Relaxed surfaces of PdTa2Se5 (Cmcm)

Miller indices refer to the conventional cell with roughly a = 3.5 Å, b = 13.2 Å, c = 15.8 Å. A slab's termination, or an adsorbate's site, needn't be the most stable one. Unless it was free, the lattice is the bulk crystal's, which may come from another functional.

A (010) slab (4 Pd, 20 Se and 8 Ta atoms), relaxed in r2SCAN+rVV10:
32
Lattice="3.5606 0 0 0 15.8144 0 0 0 26.1659" pbc="T T F"
Se 0 9.834 7.428
Se 0 13.888 7.428
Se 1.78 0.86 8.586
Se 1.78 7.047 8.586
Se 0 3.954 8.947
Pd 0 11.861 8.868
Ta 1.78 9.645 9.271
Ta 1.78 14.077 9.271
Ta 0 1.736 10.318
Ta 0 6.171 10.318
Pd 1.78 3.954 10.73
Se 1.78 11.861 10.655
Se 0 8.768 10.992
Se 0 14.954 10.992
Se 1.78 1.917 12.159
Se 1.78 5.991 12.159
Se 1.78 9.824 14.007
Se 1.78 13.898 14.007
Se 0 0.861 15.174
Se 0 7.047 15.174
Pd 1.78 11.861 15.436
Se 1.78 3.954 15.511
Ta 0 9.643 15.848
Ta 0 14.078 15.848
Ta 1.78 1.738 16.894
Ta 1.78 6.169 16.894
Se 0 11.861 17.219
Pd 0 3.954 17.298
Se 1.78 8.767 17.58
Se 1.78 14.954 17.58
Se 0 1.926 18.738
Se 0 5.981 18.738

A (001) slab (2 Pd, 10 Se and 4 Ta atoms), relaxed in r2SCAN+rVV10:
16
Lattice="3.5606 0 0 1.7803 6.5467 0 0 0 29.0066" pbc="T T F"
Se 3.561 4.456 7.156
Se 3.561 1.238 8.388
Ta 1.78 3.118 8.366
Pd 3.561 2.475 10.608
Se 1.78 4.301 10.558
Se 3.561 0.94 12.537
Ta 1.78 2.774 12.765
Se 3.561 4.494 13.674
Se 1.78 2.053 15.333
Ta 3.561 3.773 16.241
Se 1.78 5.606 16.469
Se 3.561 2.246 18.449
Pd 1.78 4.071 18.399
Ta 3.561 3.428 20.641
Se 1.78 5.308 20.618
Se 1.78 2.09 21.851

A (115) slab (10 Pd, 50 Se and 20 Ta atoms), relaxed in r2SCAN+rVV10:
80
Lattice="6.7844 0 0 -2.1128 23.3497 0 0 0 26.2083" pbc="T T F"
Se 4.965 16.058 6.754
Se 3.404 4.136 7.111
Se 0.471 12.864 7.444
Se 4.365 19.284 7.38
Pd 5.388 11.45 7.983
Se 0.192 1.268 8.059
Se 5.289 6.797 8.169
Se 3.231 10.299 8.212
Ta 5.493 14.26 8.253
Se 0.566 21.797 8.446
Ta 1.996 2.767 8.521
Ta 5.049 17.593 8.887
Ta 3.469 5.715 9.243
Pd -1.451 20.526 9.314
Se 3.368 13.568 9.359
Pd 4.261 8.505 9.688
Se 1.047 4.542 9.815
Se 3.428 1.445 9.942
Se 2.911 16.928 9.915
Ta -0.767 23.069 9.928
Se -0.282 15.536 10.027
Ta 4.295 11.209 10.257
Se 2.141 7.572 10.546
Se 3.756 22.052 10.57
Se -0.311 18.852 10.701
Se 4.7 4.367 10.89
Se 5.751 9.501 11.435
Ta 4.145 15.105 11.374
Se 2.273 11.001 11.748
Pd 4.317 17.943 11.679
Se 0.469 1.698 11.849
Ta 2.459 3.26 11.77
Pd 3.343 6.02 12.142
Se 5.345 12.892 12.109
Ta -1.637 20.655 12.148
Se 0.368 22.284 12.151
Se 1.948 14.403 12.38
Ta 3.523 8.786 12.465
Se 2.9 19.551 12.906
Se 1.178 5.076 13.072
Se -1.178 16.345 13.136
Se 3.884 1.871 13.302
Ta 3.262 12.635 13.744
Se 4.837 7.018 13.829
Ta 1.637 0.766 14.061
Se 1.44 8.529 14.099
Pd 3.442 15.401 14.067
Se 4.304 22.487 14.057
Ta 4.326 18.162 14.439
Se -0.469 19.723 14.359
Pd 2.468 3.479 14.529
Se 4.512 10.421 14.46
Ta 2.639 6.316 14.834
Se 1.034 11.92 14.774
Se 2.084 17.054 15.318
Se 0.311 2.57 15.508
Se 0.915 22.719 15.638
Se 4.644 13.85 15.662
Ta 2.489 10.213 15.951
Se 0.282 5.885 16.181
Se 3.873 4.494 16.293
Se 3.357 19.976 16.267
Ta -1.346 21.702 16.281
Se -1.047 16.88 16.393
Pd 2.523 12.916 16.521
Se 3.417 7.854 16.849
Pd 1.451 0.896 16.895
Ta 3.315 15.707 16.966
Ta 1.735 3.829 17.322
Ta 4.788 18.654 17.687
Se 4.106 22.974 17.762
Ta 1.291 7.162 17.956
Se 3.554 11.123 17.996
Se 1.495 14.625 18.039
Se -0.192 20.154 18.149
Pd 1.397 9.971 18.226
Se 2.42 2.138 18.829
Se -0.471 8.557 18.764
Se 3.381 17.285 19.097
Se 1.819 5.364 19.454

A (021) slab (4 Pd, 20 Se and 8 Ta atoms), relaxed in r2SCAN+rVV10:
32
Lattice="3.5606 0 0 1.7803 17.1159 0 0 0 29.8861" pbc="T T F"
Se 1.78 15.982 7.698
Se 1.78 12.004 8.978
Ta 3.561 16.699 9.429
Pd 1.78 14.375 9.667
Se 3.561 1.218 10.205
Ta 3.561 12.473 10.77
Se 3.561 9.819 11.08
Se 3.561 15.105 11.337
Se 1.78 7.068 12.586
Se 1.78 12.304 12.694
Ta 1.78 9.641 13.022
Se 3.561 4.06 13.477
Se 1.78 1.068 13.551
Pd 3.561 7.751 14.225
Ta 1.78 5.544 14.721
Se 3.561 10.17 14.792
Se 3.561 14.458 15.094
Ta 3.561 1.968 15.165
Pd 3.561 16.877 15.661
Se 3.561 6.444 16.336
Se 1.78 3.452 16.409
Ta 1.78 14.987 16.864
Se 1.78 12.324 17.193
Se 3.561 0.444 17.3
Se 3.561 9.523 18.549
Se 3.561 14.809 18.806
Ta 3.561 12.155 19.116
Se 1.78 6.294 19.681
Pd 1.78 10.253 20.219
Ta 3.561 7.929 20.457
Se 1.78 12.624 20.908
Se 1.78 8.646 22.188

A (133) slab (10 Pd, 50 Se and 20 Ta atoms), relaxed in r2SCAN+rVV10:
80
Lattice="8.4489 0 0 -1.6966 17.8493 0 0 0 29.2027" pbc="T T F"
Se 1.088 1.349 7.571
Se -0.155 15.739 8.307
Se 5.035 6.237 8.778
Se 0.061 12.295 8.909
Se 7.033 8.991 9.06
Se 0.643 5.101 9.182
Pd 1.719 2.942 9.438
Ta 1.09 0.074 9.558
Ta 2.893 5.844 9.82
Se 7.069 0.096 9.9
Se 2.303 8.186 10.102
Ta -1.019 14.165 10.066
Ta 4.95 8.533 10.161
Pd 6.698 11.205 10.188
Se 5.006 14.5 10.346
Se 4.191 11.024 10.361
Se 2.229 1.524 11.333
Se -0.276 15.995 11.637
Pd 8.096 1.526 11.678
Se 6.855 3.696 11.742
Ta 0.903 4.031 11.726
Se 3.416 4.965 11.998
Se -0.782 12.502 12.05
Ta 5.694 16.604 12.085
Ta 5.153 12.548 12.255
Se 3.121 16.661 12.282
Se 5.396 7.726 12.425
Se 0.334 6.538 12.504
Ta 2.749 7.466 12.746
Pd 4.238 9.917 12.662
Se 1.729 9.845 12.94
Se 2.736 13.296 12.894
Se 5.745 14.643 13.844
Se 8.384 0.338 13.863
Pd 5.879 0.212 14.016
Ta 7.284 2.745 14.115
Se 4.698 2.384 14.181
Se 1.276 3.655 14.264
Se 5.417 11.218 14.406
Ta 3.322 15.382 14.494
Ta 2.876 11.362 14.709
Se 0.781 15.526 14.797
Se 6.618 5.239 14.939
Se 3.197 6.51 15.021
Ta 0.611 6.149 15.088
Pd 2.016 8.682 15.186
Se -0.49 8.556 15.339
Se 0.453 12.101 15.358
Se 3.462 13.447 16.308
Se 4.469 16.899 16.263
Ta 5.146 1.429 16.457
Pd 1.96 16.827 16.541
Se 7.561 2.356 16.698
Se 2.499 1.168 16.777
Se 3.077 10.083 16.92
Ta 1.045 14.195 16.948
Ta 0.504 10.14 17.117
Se 4.478 3.929 17.205
Se 6.981 14.242 17.153
Ta 6.991 4.863 17.476
Se 1.04 5.198 17.461
Pd -0.201 7.368 17.525
Se 6.474 10.749 17.565
Se 5.666 7.371 17.869
Se 2.007 15.719 18.842
Se 1.192 12.243 18.856
Ta 2.945 0.361 19.041
Pd -0.5 15.538 19.014
Se 5.592 0.708 19.101
Ta 7.218 12.578 19.136
Se 0.826 8.798 19.302
Ta 5.002 3.05 19.383
Ta 6.805 8.82 19.645
Pd 6.176 5.952 19.765
Se 7.252 3.793 20.02
Se -0.835 17.753 20.143
Se 6.137 14.448 20.294
Se 2.86 2.657 20.425
Se 6.353 11.004 20.896
Se 6.807 7.545 21.632

A (111) slab (8 Pd, 40 Se and 16 Ta atoms), relaxed in r2SCAN+rVV10:
64
Lattice="6.7844 0 0 0.9343 16.1833 0 0 0 27.9814" pbc="T T F"
Se 4.849 8.602 7.329
Se 1.744 14.422 7.361
Se 2.618 5.967 7.678
Pd 3.791 10.812 7.753
Se 1.843 2.531 8.334
Se 5.009 12.884 8.333
Ta 2.85 8.382 8.596
Se 1.535 10.682 8.554
Ta 1.129 0.165 8.747
Ta 2.843 12.85 9.313
Ta 1.33 4.901 9.552
Se 5.695 0.381 9.74
Se 0.482 7.351 9.656
Se 5.797 4.438 10.422
Se 3.44 15.359 10.417
Pd 0.327 2.35 10.488
Se 4.012 8.159 10.791
Pd 2.598 10.246 10.874
Se 7.374 13.442 10.945
Se 2.534 5.108 11.621
Se 3.977 12.191 11.588
Ta 1.708 7.774 11.853
Ta 1.152 15.917 11.895
Se 7.164 9.987 11.978
Se 1.65 1.823 12.55
Ta 7.005 4.003 12.715
Ta 1.74 12.124 12.75
Se 6.439 6.609 13.067
Se 5.76 15.844 13.077
Se 2.454 14.577 13.634
Pd 6.246 1.531 13.906
Se 4.851 3.585 13.904
Se 3.112 7.492 14.078
Pd 1.717 9.546 14.075
Se 6.443 12.683 14.348
Se 1.524 4.468 14.915
Se 3.137 11.416 14.904
Ta 7.157 15.137 15.231
Ta 0.958 7.074 15.266
Se 6.313 9.255 15.431
Se 0.799 1.09 16.003
Ta 6.255 3.303 16.128
Ta 0.961 11.344 16.086
Se 5.429 5.97 16.361
Se 4.92 15.069 16.393
Se 1.523 13.818 17.037
Pd 5.365 0.832 17.107
Se 3.951 2.918 17.19
Pd 0.851 8.727 17.494
Se 2.166 6.639 17.559
Se 5.457 11.902 17.565
Se 2.268 10.696 18.242
Se 0.696 3.726 18.325
Ta 6.633 6.176 18.43
Ta 6.054 14.41 18.668
Ta 6.834 10.912 19.234
Se 6.428 0.395 19.428
Ta 5.112 2.695 19.386
Se 6.12 8.546 19.647
Se 3.888 14.377 19.648
Pd 4.172 0.265 20.228
Se 5.345 5.11 20.303
Se 7.154 12.839 20.62
Se 3.114 2.475 20.652

A (131) slab (8 Pd, 40 Se and 16 Ta atoms), relaxed in r2SCAN+rVV10:
64
Lattice="8.4489 0 0 2.2508 16.0532 0 0 0 26.1983" pbc="T T F"
Se 6.99 14.058 7.276
Se 6.916 5.583 8.121
Se 6.006 10.409 8.385
Se 5.642 2.259 8.462
Pd 8.394 10.329 8.549
Se 9.329 8.028 8.642
Ta 6.863 16.039 8.623
Se 2.209 0.399 8.653
Se 4.307 7.241 9.043
Ta 6.977 8.021 9.004
Se 2.377 4.491 9.219
Ta 4.88 4.728 9.336
Se 9.446 12.343 9.513
Ta 7.074 12.528 9.544
Pd 3.387 2.32 9.844
Se 4.433 13.349 10.121
Se 7.402 15.053 10.723
Pd 6.022 10.03 10.946
Se 3.531 9.991 11.086
Ta 4.778 15.832 11.165
Se 2.311 15.975 11.366
Ta 4.591 7.687 11.543
Se 7.158 7.845 11.477
Se 5.204 4.963 11.701
Ta 2.566 4.092 11.813
Se 2.137 6.75 11.859
Se 8.545 3.888 12.043
Se 7.169 11.916 12.091
Se 3.747 1.804 12.27
Ta 4.656 12.067 12.28
Pd 1.182 1.735 12.652
Se 2.169 12.852 12.892
Se 5.172 14.513 13.306
Pd 3.908 9.576 13.546
Se 1.343 9.507 13.928
Ta 2.685 15.297 13.918
Se 8.62 15.449 14.107
Se 4.994 7.423 14.155
Se 2.953 4.561 14.339
Ta 2.523 7.22 14.385
Se 8.335 6.348 14.497
Se 6.381 3.467 14.721
Ta 8.948 3.624 14.655
Se 5.029 11.39 14.832
Ta 2.562 11.533 15.033
Se 1.559 1.321 15.112
Pd 7.517 1.282 15.252
Se 8.387 12.312 15.475
Se 2.907 14.016 16.078
Pd 1.703 8.991 16.355
Ta 8.715 14.837 16.654
Se 6.343 15.021 16.685
Ta 8.658 6.584 16.862
Se 2.713 6.821 16.979
Ta 6.561 3.291 17.194
Se 0.783 4.071 17.155
Se 2.881 10.913 17.545
Pd 5.145 0.983 17.65
Se 4.21 3.284 17.556
Ta 8.926 11.326 17.575
Se 7.896 9.052 17.736
Se 7.533 0.903 17.813
Se 6.623 5.728 18.077
Se 8.8 13.306 18.922

A (113) slab (8 Pd, 40 Se and 16 Ta atoms), relaxed in r2SCAN+rVV10 with the first 24 atoms held:
64
Lattice="6.7844 0 0 2.803 18.8769 0 0 0 26.7926" pbc="T T F"
Se 4.034 4.615 11.37
Ta 0.324 0.078 11.612
Ta 2.724 9.368 11.84
Pd 9.056 16.224 11.757
Ta 2.192 13.377 12.078
Pd 2.644 6.522 12.161
Ta 1.789 3.79 12.306
Se 7.666 18.13 12.548
Se 6.451 2.352 12.881
Se 7.234 5.84 13.207
Se 6.732 12.854 13.211
Se 7.385 9.422 13.388
Se 3.38 11.447 13.408
Se 4.034 8.015 13.586
Se 3.532 15.029 13.59
Se 4.315 18.517 13.915
Se 3.1 2.739 14.248
Ta 8.977 17.079 14.491
Pd 8.122 14.347 14.635
Ta 1.789 7.492 14.718
Pd 1.71 4.646 15.039
Ta 8.042 11.501 14.957
Ta 0.855 1.914 15.184
Se 6.732 16.254 15.427
Se 3.433 10.067 7.313
Se 2.139 0.581 7.43
Se 8.896 16.547 7.408
Se 2.303 4.002 7.645
Se 3.822 13.432 7.678
Se 4.755 6.49 8.347
Pd 3.27 18.2 8.882
Ta 1.305 2.083 9.069
Ta 3.055 15.289 9.176
Pd 3.595 8.488 9.312
Ta 3.562 11.404 9.272
Ta 2.815 5.672 9.441
Se 5.821 1.22 9.688
Se 7.254 4.333 10.184
Se 1.421 7.702 10.249
Se 7.666 14.743 10.325
Se 8.202 11.307 10.468
Se 4.472 16.898 10.637
Se 4.978 9.978 10.776
Se 4.393 13.397 10.766
Se 2.564 1.495 11.094
Se 5.398 0.498 15.702
Se 6.188 7.336 15.9
Se 6.222 4.038 16.145
Se 2.547 9.549 16.323
Se 5.741 10.903 16.336
Se 2.989 6.118 16.586
Se 2.599 13.234 16.591
Se 3.666 16.346 16.595
Ta 7.133 9.087 17.217
Pd 7.188 12.595 17.305
Se 2.058 0.79 17.405
Ta 7.988 15.325 17.361
Ta 2.763 18.391 17.445
Ta 7.578 5.687 17.645
Pd 0.766 2.825 17.737
Se 6.1 14.484 18.551
Se 8.072 17.361 19.075
Se 7.273 7.79 19.263
Se 1.546 4.428 19.509

A (153) slab (12 Pd, 60 Se and 24 Ta atoms), relaxed in r2SCAN+rVV10:
96
Lattice="11.0496 0 0 -2.4446 17.0337 0 0 0 29.7304" pbc="T T F"
Se 0.914 1.352 7.687
Se -1.757 15.056 8.747
Se 0.575 5.29 8.774
Se 5.039 5.975 9.334
Se 8.842 0.663 9.451
Pd 1.265 3.082 9.483
Ta 0.243 0.353 9.727
Se 2.327 8.293 9.795
Se 9.052 11.735 9.788
Ta 2.683 5.889 9.866
Se 7.241 8.564 9.863
Se 5.542 14.37 10.112
Se 4.424 10.957 10.251
Ta 7.922 13.829 10.442
Ta 4.92 8.409 10.451
Pd 6.897 10.931 10.646
Se 8.664 4.457 10.867
Pd 9.578 2.174 11.304
Ta 0.066 4.511 11.408
Se 3.495 16.904 11.355
Se 1.092 1.915 11.599
Se -0.334 7.146 11.791
Ta 5.992 16.6 11.769
Se 8.485 15.735 11.962
Se 2.655 13.643 12.145
Se 2.567 5.215 12.169
Ta 5.047 12.637 12.162
Se 1.321 10.312 12.27
Ta 2.064 7.845 12.514
Se 7.537 12.345 12.545
Pd 3.82 10.116 12.582
Se 4.73 7.811 12.812
Se 5.837 3.678 12.872
Pd 6.699 1.363 13.184
Se 0.595 16.186 13.321
Ta 8.351 3.73 13.354
Se 9.193 1.223 13.586
Se 5.526 14.838 13.646
Ta 3.104 15.822 13.68
Se 7.902 6.352 13.774
Se -0.218 4.406 13.97
Ta 2.206 11.921 14.116
Se -0.228 12.913 14.12
Se 9.542 9.529 14.218
Ta -0.721 7.032 14.4
Se 4.724 11.518 14.412
Pd 0.972 9.382 14.606
Se 3.029 2.887 14.839
Se 1.86 7.092 14.891
Pd 3.917 0.597 15.124
Ta 5.61 2.948 15.33
Se 8.77 15.496 15.318
Se 6.397 0.451 15.512
Se 2.672 14.101 15.611
Ta 0.239 15.093 15.615
Se 5.107 5.574 15.76
Se 8.037 3.628 15.957
Se 6.746 8.756 16.144
Ta -0.659 11.192 16.051
Se 7.968 12.176 16.084
Ta 7.587 6.249 16.376
Se 1.85 10.827 16.41
Pd 9.24 8.617 16.546
Se 0.159 2.169 16.919
Se 10.102 6.301 16.858
Pd -1.376 16.897 17.148
Ta 2.826 2.134 17.216
Se 5.957 14.668 17.186
Se 1.124 16.701 17.46
Se 2.323 4.764 17.562
Se -0.21 13.371 17.585
Ta 8.447 14.377 17.568
Se 5.009 11.278 17.768
Se 5.224 2.833 17.939
Ta 7.502 10.413 17.962
Se 3.797 8.064 18.131
Ta 4.823 5.468 18.322
Pd 6.361 7.806 18.426
Se -1.05 10.11 18.376
Se 7.275 5.523 18.864
Pd 6.597 16.082 19.084
Ta -0.03 1.57 19.28
Ta 5.572 13.184 19.289
Se -1.98 16.057 19.48
Se 7.952 12.643 19.619
Se 8.698 1.415 19.867
Se 2.562 1.686 19.935
Ta 2.206 4.091 19.865
Se 4.442 15.279 19.943
Ta 4.646 9.626 20.004
Pd 3.624 6.898 20.247
Se 7.096 9.316 20.279
Se -0.15 4.004 20.396
Se 4.314 4.689 20.957
Se 4.202 11.957 20.983
Se 3.975 8.628 22.044

A (041) slab (8 Pd, 40 Se and 16 Ta atoms), relaxed in r2SCAN+rVV10:
64
Lattice="3.5606 0 0 1.7803 32.2991 0 0 0 31.5628" pbc="T T F"
Se 1.78 30.842 7.872
Se 1.78 26.711 8.407
Pd 1.78 28.911 9.522
Ta 3.561 31.238 9.703
Se 3.561 24.185 10.067
Ta 3.561 26.843 10.255
Se 1.78 15.164 10.568
Se 3.561 0.412 10.755
Se 1.78 21.223 10.994
Se 3.561 18.115 11.2
Se 1.78 11.166 11.319
Se 3.561 29.328 11.295
Ta 1.78 23.651 11.942
Se 1.78 26.323 12.119
Ta 3.561 15.683 12.346
Pd 1.78 13.43 12.353
Ta 1.78 19.289 12.745
Pd 3.561 21.549 12.747
Se 3.561 8.64 12.988
Ta 3.561 11.326 13.165
Se 3.561 23.81 13.785
Se 1.78 16.86 13.878
Se 1.78 5.647 13.99
Se 3.561 31.872 13.979
Se 3.561 13.761 14.11
Se 3.561 2.523 14.381
Se 3.561 19.805 14.522
Ta 1.78 8.113 14.855
Se 3.561 27.951 14.871
Se 1.78 10.795 15.019
Ta 3.561 0.19 15.721
Pd 3.561 6.044 15.72
Ta 1.78 3.791 15.842
Pd 3.561 30.236 15.843
Se 1.78 25.485 16.544
Se 3.561 8.329 16.692
Ta 1.78 28.167 16.708
Se 3.561 16.475 17.041
Se 1.78 1.458 17.182
Se 3.561 22.519 17.453
Se 3.561 4.408 17.584
Se 1.78 30.633 17.573
Se 1.78 19.42 17.685
Se 3.561 12.47 17.778
Ta 3.561 24.954 18.398
Se 3.561 27.64 18.575
Pd 3.561 14.731 18.815
Ta 1.78 16.991 18.818
Ta 3.561 20.597 19.217
Pd 1.78 22.85 19.21
Se 1.78 9.957 19.444
Ta 1.78 12.629 19.62
Se 1.78 25.114 20.244
Se 3.561 6.952 20.267
Se 3.561 18.165 20.363
Se 1.78 15.057 20.569
Se 1.78 3.569 20.808
Se 1.78 21.116 20.995
Ta 3.561 9.437 21.307
Se 3.561 12.095 21.496
Ta 3.561 5.042 21.86
Pd 1.78 7.369 22.041
Se 1.78 9.569 23.156
Se 1.78 5.438 23.691

A (114) slab (10 Pd, 50 Se and 20 Ta atoms), relaxed in r2SCAN+rVV10 with the first 31 atoms held:
80
Lattice="6.7844 0 0 3.7373 20.9516 0 0 0 28.903" pbc="T T F"
Ta 2.192 11.652 11.949
Se 7.234 4.032 12.031
Pd 9.056 14.516 12.022
Ta 3.126 17.241 12.254
Se 3.1 0.817 12.637
Se 4.034 6.134 12.706
Se 7.385 7.555 12.703
Se 3.38 9.558 13.001
Se 6.732 10.978 12.999
Se 7.666 16.295 13.068
Ta 4.592 20.823 13.451
Pd 1.71 2.597 13.683
Se 3.532 13.081 13.673
Ta 1.789 5.46 13.755
Se 9.254 19.319 13.823
Ta 8.042 9.398 14.542
Se 4.315 16.491 14.474
Se 6.3 1.778 14.625
Pd 8.122 12.262 14.615
Ta 8.977 14.987 14.847
Se 5.903 19.515 15.23
Se 3.1 3.881 15.299
Se 6.451 5.301 15.296
Se 2.446 7.304 15.595
Se 5.797 8.724 15.592
Se 6.732 14.042 15.661
Ta 3.658 18.569 16.044
Pd 0.775 0.343 16.276
Ta 0.855 3.207 16.349
Se 2.597 10.827 16.266
Se 8.32 17.066 16.417
Se 3.738 5.168 6.894
Se 3.418 11.972 7.416
Se 9.223 15.397 7.666
Se 0.611 2.914 8.454
Pd 3.32 7.099 8.569
Ta 2.412 4.463 8.717
Se 5.758 20.808 8.991
Ta 3.57 10.391 9.257
Ta 3.188 13.847 9.291
Se 7.899 6.502 9.5
Pd 3.306 16.763 9.6
Se 4.934 8.427 9.799
Se 3.97 2.863 9.884
Se 8.177 9.837 10.127
Se 7.779 13.282 10.289
Se 8.674 18.617 10.253
Ta 4.108 19.724 10.333
Ta 1.692 1.995 10.789
Se 4.567 11.941 10.782
Se 4.56 15.242 10.995
Ta 2.701 7.635 11.16
Se 6.22 0.775 11.368
Pd 2.794 4.414 11.435
Se 5.403 18.65 12.044
Pd 7.059 10.4 16.856
Ta 7.119 7.225 17.123
Se 3.571 14.053 17.053
Se 9.168 20.362 17.331
Ta 8.073 12.859 17.513
Se 4.978 17.295 17.728
Se 5.298 2.99 17.816
Se 2.137 1.524 17.963
Se 1.678 5.05 18.174
Se 4.961 6.481 18.188
Ta 9.46 15.994 18.333
Se 5.8 11.856 18.402
Se 1.863 8.303 18.851
Pd 3.474 18.812 18.925
Ta 6.696 1.245 19.012
Se 7.51 14.835 19.161
Ta 6.379 4.677 19.424
Ta 7.391 10.334 19.599
Pd 6.427 7.579 19.857
Se 2.366 11.897 19.906
Se 3.323 16.931 20.496
Se 9.902 20.499 20.678
Se 7.199 2.768 20.878
Se 5.738 5.792 21.457
Se 6.148 9.546 21.461

A (114) slab (14 Pd, 70 Se and 28 Ta atoms), relaxed in r2SCAN+rVV10 with the first 31 atoms held:
112
Lattice="6.7844 0 0 3.7373 20.9516 0 0 0 34.0897" pbc="T T F"
Ta 8.042 9.398 14.542
Se 6.3 1.778 14.625
Pd 8.122 12.262 14.615
Ta 8.977 14.987 14.847
Se 5.903 19.515 15.23
Se 3.1 3.881 15.299
Se 6.451 5.301 15.296
Se 2.446 7.304 15.595
Se 5.797 8.724 15.592
Se 6.732 14.042 15.661
Ta 3.658 18.569 16.044
Pd 0.775 0.343 16.276
Ta 0.855 3.207 16.349
Se 2.597 10.827 16.266
Se 8.32 17.066 16.417
Ta 7.108 7.145 17.136
Se 3.38 14.237 17.068
Pd 7.188 10.008 17.209
Se 9.103 20.476 17.218
Ta 8.042 12.734 17.441
Se 4.968 17.261 17.823
Se 2.165 1.627 17.892
Se 5.517 3.047 17.89
Se 1.512 5.05 18.188
Se 4.863 6.471 18.185
Se 5.797 11.788 18.254
Ta 9.508 16.316 18.637
Ta 6.705 0.953 18.942
Se 1.663 8.573 18.86
Pd 3.578 19.041 18.869
Se 7.385 14.812 19.01
Se 3.767 5.196 6.884
Se 3.418 11.941 7.415
Se 9.202 15.339 7.688
Se 0.549 2.98 8.315
Pd 3.276 7.139 8.516
Ta 2.359 4.517 8.654
Se 5.541 20.808 8.867
Ta 3.539 10.365 9.26
Ta 3.222 13.806 9.302
Se 7.835 6.545 9.418
Pd 3.287 16.688 9.635
Se 4.909 8.411 9.774
Se 3.832 2.923 9.905
Se 8.156 9.848 10.159
Se 8.646 18.548 10.233
Ta 4.029 19.71 10.335
Se 7.839 13.252 10.365
Ta 1.493 2.052 10.66
Se 4.567 11.892 10.789
Se 4.636 15.199 10.97
Ta 2.654 7.583 11.122
Se 6.12 0.727 11.404
Pd 2.625 4.518 11.437
Se 7.073 3.938 11.869
Pd 9.183 14.502 12.041
Se 5.374 18.66 12.025
Ta 2.219 11.633 12.059
Ta 3.132 17.173 12.289
Se 2.908 0.839 12.462
Se 4.053 6.142 12.611
Se 7.346 7.549 12.675
Se 3.352 9.477 12.969
Se 6.743 10.996 13.009
Se 7.683 16.248 12.999
Ta 4.552 20.817 13.519
Pd 1.674 2.725 13.566
Se 3.564 13.045 13.747
Ta 1.747 5.511 13.835
Se 9.227 19.275 13.809
Se 4.348 16.472 14.453
Ta 6.225 4.855 19.673
Se 2.446 11.98 19.675
Se 8.164 18.26 19.82
Pd 6.261 7.68 19.89
Ta 7.121 10.507 20.01
Se 4.037 15.063 20.41
Se 4.612 0.789 20.542
Se 4.981 20.277 20.493
Se 3.908 4.163 20.713
Se 0.613 2.786 20.776
Se 4.929 9.519 20.918
Ta 8.593 14.103 21.254
Se 7.561 6.328 21.538
Pd 9.407 16.839 21.45
Ta 9.556 19.682 21.525
Se 6.372 12.63 21.556
Pd 5.219 5.806 21.994
Ta 5.262 2.759 22.304
Se 8.48 9.6 22.278
Se 7.288 15.895 22.504
Ta 6.253 8.296 22.726
Se 3.067 12.814 22.95
Se 7.172 19.454 23.032
Se 4.006 17.963 23.161
Se 6.612 0.565 23.369
Se 3.121 1.984 23.38
Se 3.944 7.292 23.527
Ta 7.497 11.54 23.499
Se 6.795 3.792 24.061
Pd 8.35 14.354 24.119
Ta 8.563 17.701 24.204
Se 5.612 10.316 24.351
Ta 4.536 0.173 24.63
Ta 5.497 5.801 24.788
Pd 4.566 3.073 25.061
Se 7.24 7.385 25.128
Se 8.133 12.467 25.67
Se 7.992 16.027 25.88
Se 9.096 19.22 26.072
Se 3.867 1.288 26.653
Se 4.247 5.043 26.653

A (112) slab (8 Pd, 40 Se and 16 Ta atoms), relaxed in r2SCAN+rVV10 with the first 25 atoms held:
64
Lattice="6.7844 0 0 1.8686 17.2428 0 0 0 28.9333" pbc="T T F"
Se 1.535 7.134 12.03
Se 6.732 4.023 12.219
Ta 3.126 16.501 12.548
Ta 3.658 12.508 12.983
Se 4.968 7.743 13.313
Se 3.38 4.632 13.501
Se 2.597 1.139 13.763
Pd 3.578 9.755 13.775
Se 7.666 16.174 13.752
Se 4.315 14.82 14.182
Ta 1.258 3.31 14.309
Ta 2.724 7.086 14.373
Se 1.535 12.82 14.5
Pd 0.403 0.641 14.908
Se 1.384 9.258 14.919
Se 4.968 11.466 14.93
Se 7.385 5.764 15.181
Se 5.797 2.653 15.37
Ta 2.192 15.131 15.7
Ta 2.724 11.139 16.134
Se 4.034 6.374 16.464
Se 2.446 3.263 16.653
Pd 2.644 8.386 16.926
Se 6.732 14.804 16.904
Se 3.532 17.012 16.914
Se 2.291 1.142 7.193
Se 4.241 15.177 8.174
Pd 1.826 3.052 8.629
Se 0.654 5.12 9.113
Ta 2.233 0.369 9.458
Se 5.731 9.179 10.017
Se 4.062 6.171 10.06
Se 3.459 2.545 10.377
Ta 4.521 14.391 10.409
Se 6.782 0.301 10.458
Pd 4.508 11.202 10.82
Ta 2.127 4.764 10.976
Ta 3.824 8.386 11.224
Se 5.524 16.431 11.285
Se 2.321 14.202 11.377
Se 2.333 10.558 11.675
Se 6.019 12.891 11.653
Pd 1.33 1.973 11.769
Ta 0.365 1.963 17.366
Se 3.533 13.483 17.409
Ta 1.819 5.776 17.541
Se 7.324 11.47 17.519
Pd 8.143 16.451 18.022
Se 4.015 10.095 18.126
Se 6.334 4.452 18.249
Se 7.227 7.975 18.162
Se 4.901 1.304 18.43
Ta 8.218 13.629 18.595
Ta 1.857 9.8 19.349
Se 2.996 4.918 19.642
Se 1.777 1.775 19.733
Pd 1.563 6.914 20.129
Ta 6.396 0.86 20.31
Ta 0.68 4.152 20.379
Se 8.314 15.613 20.507
Se 1.461 12.036 20.559
Se 2.668 8.823 21.335
Se 5.668 2.618 21.77
Se 6.779 5.859 21.856
